Relaxed surfaces of BeZn2Si3As6 (Fdd2)

Miller indices refer to the conventional cell with roughly a = 23.4 Å, b = 7.8 Å, c = 10.8 Å. A slab's termination, or an adsorbate's site, needn't be the most stable one. Unless it was free, the lattice is the bulk crystal's, which may come from another functional.

A (100) slab (12 As, 2 Be, 6 Si and 4 Zn atoms), relaxed in r2SCAN:
24
Lattice="6.6783 0 0 -2.1285 6.33 0 0 0 23.7469" pbc="T T F"
As 2.389 0.754 6.809
As 4.525 3.837 6.886
Si 2.482 2.89 7.486
Zn -1.866 6.205 7.48
As 1.075 4.129 8.842
Be 3.248 0.11 8.872
Si 5.552 3.224 8.909
As 5.408 0.856 9.064
As 2.187 0.768 10.791
Zn 2.217 3.211 10.855
As 4.493 4.033 10.865
Si 6.6 0.057 10.957
Si 3.261 0.057 12.79
Zn 5.557 3.211 12.892
As 1.154 4.033 12.882
As 5.526 0.768 12.956
As 2.069 0.856 14.683
Si 2.213 3.224 14.838
Be 6.587 0.11 14.875
As 4.414 4.129 14.905
Si -0.857 2.89 16.261
Zn 1.473 6.205 16.267
As 5.728 0.754 16.938
As 1.186 3.837 16.861

A (312) slab (72 As, 12 Be, 36 Si and 24 Zn atoms), relaxed in r2SCAN with the first 48 atoms held:
144
Lattice="16.4179 0 0 5.5519 15.5768 0 0 0 23.8322" pbc="T T F"
As 12.255 11.682 10.836
Si 8.157 5.87 10.947
As 6.899 7.883 10.93
Zn 17.245 8.423 10.928
Si 13.65 9.765 10.947
As 15.898 10.438 10.931
Si 9.974 11.047 10.947
Zn 6.312 12.344 10.912
As 21.307 14.323 10.945
Si 15.464 14.95 10.942
As 17.766 15.511 10.875
Si 6.315 0.702 10.973
Be 2.655 1.98 10.958
As 4.849 2.571 10.986
Zn 15.478 3.321 10.976
As 1.425 3.923 10.969
Si 11.81 4.588 10.978
As 14.075 5.314 11.022
As 10.422 6.483 10.967
Zn 4.56 7.189 10.992
As 19.569 9.16 10.952
As 8.661 12.994 10.988
Be 19.132 13.662 10.958
As 8.602 1.35 11.064
As 2.196 0.638 12.769
Zn 12.67 1.3 12.845
As 7.707 4.467 12.807
Si 16.333 0.003 12.88
As 15.019 1.95 12.921
Be 9.072 2.618 12.89
As 11.247 3.279 12.878
Si 5.405 3.906 12.875
Si 18.226 5.235 12.906
Be 14.565 6.512 12.89
As 16.76 7.103 12.919
Zn 10.97 7.854 12.909
As 13.335 8.456 12.902
Si 7.303 9.121 12.911
Si 20.067 10.403 12.879
As 5.915 11.016 12.9
Zn 16.47 11.721 12.924
As 18.809 12.416 12.863
Zn 12.737 12.956 12.861
As 15.062 13.693 12.885
Si 9.142 14.297 12.879
As 11.39 14.97 12.864
As 4.094 5.883 12.997
As 9.567 9.847 12.955
As 8.467 1.574 6.69
As 10.407 6.507 6.728
As 12.26 0.378 6.789
As 4.865 2.559 6.776
As 8.601 13.051 6.81
As 17.817 4.065 6.939
As 13.904 5.505 6.901
As 16.145 10.574 6.928
As 12.209 12.044 6.919
As 6.81 7.978 7.041
As 19.51 9.213 7.048
As 5.148 14.439 7.009
Zn 15.4 3.702 7.427
Zn 15.557 15.391 7.439
Si 6.471 1.017 7.509
Be 11.85 4.948 7.536
Si 8.335 6.254 7.549
Zn 13.81 10.259 7.471
Zn 19.151 14.088 7.475
Si 2.72 2.284 7.587
Be 17.334 8.816 7.601
Si 10.137 11.488 7.577
Si 6.476 12.658 7.627
Si 4.604 7.557 7.682
Si 12.648 1.264 8.895
Zn 9.06 2.536 8.949
Zn 5.355 3.829 8.93
Si 14.427 6.473 8.931
As 16.728 7.136 8.907
Zn 10.822 7.746 8.879
Si 16.366 11.678 8.948
Si 16.27 0.06 9.036
As 14.915 1.953 9.007
As 11.389 3.304 9.003
As 7.678 4.585 9.02
Si 18.105 5.233 8.985
As 3.98 5.816 9
As 13.159 8.473 9.012
Be 7.251 9.139 9.026
As 9.41 9.786 9.017
Si 19.938 10.463 9.014
As 5.86 10.912 8.972
Be 12.758 12.968 8.991
As 14.933 13.614 9.017
Zn 9.146 14.312 8.967
As 18.634 12.415 9.138
As 11.511 14.921 9.057
As 2.152 0.698 9.151
As 8.702 1.33 14.739
As 14.14 5.16 14.707
As 4.989 2.664 14.843
As 17.759 3.92 14.827
Si 11.884 4.509 14.82
As 10.446 6.399 14.842
Be 4.506 7.153 14.841
As 6.707 7.802 14.798
As 19.602 9.005 14.765
Be 10.041 11.083 14.806
As 12.229 11.565 14.815
As 8.771 12.954 14.798
Si 15.604 14.942 14.816
As 17.85 15.537 14.844
Zn 6.367 0.67 14.904
Zn 2.63 1.846 14.888
Si 15.499 3.188 14.903
Zn 8.092 5.771 14.882
Si 17.303 8.37 14.929
Si 13.751 9.737 14.864
As 16.009 10.387 14.93
Si 19.175 13.581 14.929
As 21.465 14.345 14.904
Zn 6.383 12.281 14.984
Si 11.033 8.153 16.161
Si 12.883 13.283 16.175
Be 0.161 0.403 16.302
Si 9.263 2.935 16.287
Si 5.622 4.369 16.297
Si 7.325 9.507 16.281
Be 16.591 12.043 16.251
Si 9.256 14.658 16.31
Zn 13.043 1.635 16.409
Zn 2.066 5.662 16.389
Zn 14.802 6.795 16.364
Zn 20.17 10.741 16.402
As 9.586 9.861 16.764
As 15.09 13.696 16.763
As 11.426 3.466 16.905
As 4.411 6.139 16.945
As 13.185 8.607 16.868
As 18.647 12.536 16.916
As 15.326 2.139 16.957
As 17.016 7.452 17.04
As 11.478 14.926 17.021
As 2.284 0.651 17.066
As 7.8 4.523 17.116
As 6.049 11.094 17.194

A (101) slab (36 As, 6 Be, 18 Si and 12 Zn atoms), relaxed in r2SCAN with the first 24 atoms held:
72
Lattice="7.7955 0 0 0 12.8893 0 0 0 27.4909" pbc="T T F"
As 3.94 4.52 11.922
As 7.759 4.598 11.89
As 1.985 11.043 11.89
As 5.805 10.965 11.922
Si 0 2.286 12.292
Be 3.898 2.28 12.306
Si 1.949 8.731 12.292
Be 5.847 8.725 12.306
As 5.808 1.656 13.425
As 3.937 8.1 13.425
As 1.988 1.829 13.506
As 7.756 8.273 13.506
Si 3.893 5.786 13.935
Si 5.851 12.231 13.935
Zn 0.016 5.877 13.965
Zn 1.933 12.322 13.965
As 5.81 5.263 15.187
As 3.934 11.708 15.187
As 1.991 5.289 15.268
As 7.754 11.733 15.268
Si 1.944 2.934 15.601
Zn 5.863 2.853 15.551
Zn 3.882 9.297 15.551
Si 0.005 9.379 15.601
As 6.671 0.49 6.827
As 3.073 6.934 6.827
As 1.394 0.399 6.928
As 0.555 6.844 6.928
Be 0.018 4.933 7.844
Si 3.648 4.963 7.802
Be 1.931 11.378 7.844
Si 6.096 11.408 7.802
As 1.799 3.805 8.519
As 5.778 4.145 8.509
As 0.15 10.25 8.519
As 3.966 10.59 8.509
Zn 5.812 1.658 8.906
Zn 3.932 8.103 8.906
Si 1.858 1.474 9.002
Si 0.091 7.918 9.002
As 3.846 1.107 10.266
As 7.749 1.119 10.284
As 1.995 7.564 10.284
As 5.898 7.552 10.266
Zn 1.972 5.149 10.659
Si 5.835 5.206 10.691
Zn 7.772 11.594 10.659
Si 3.91 11.651 10.691
As 0.043 2.288 16.842
As 3.85 2.351 16.829
As 1.906 8.732 16.842
As 5.894 8.795 16.829
Si 3.873 0.009 17.201
Be 0.022 0.058 17.23
Be 1.926 6.503 17.23
Si 5.871 6.454 17.201
As 0.059 5.824 18.372
As 3.846 6.039 18.388
As 1.89 12.269 18.372
As 5.899 12.484 18.388
Si 0.092 3.482 18.951
Si 1.857 9.926 18.951
Zn 3.769 3.634 19.059
Zn 5.975 10.079 19.059
Zn 2.574 1.088 20.018
Si 5.025 1.127 19.963
Zn 7.17 7.533 20.018
Si 4.719 7.572 19.963
As 5.953 3.163 20.278
As 3.791 9.607 20.278
As 1.811 3.286 20.484
As 0.138 9.73 20.484
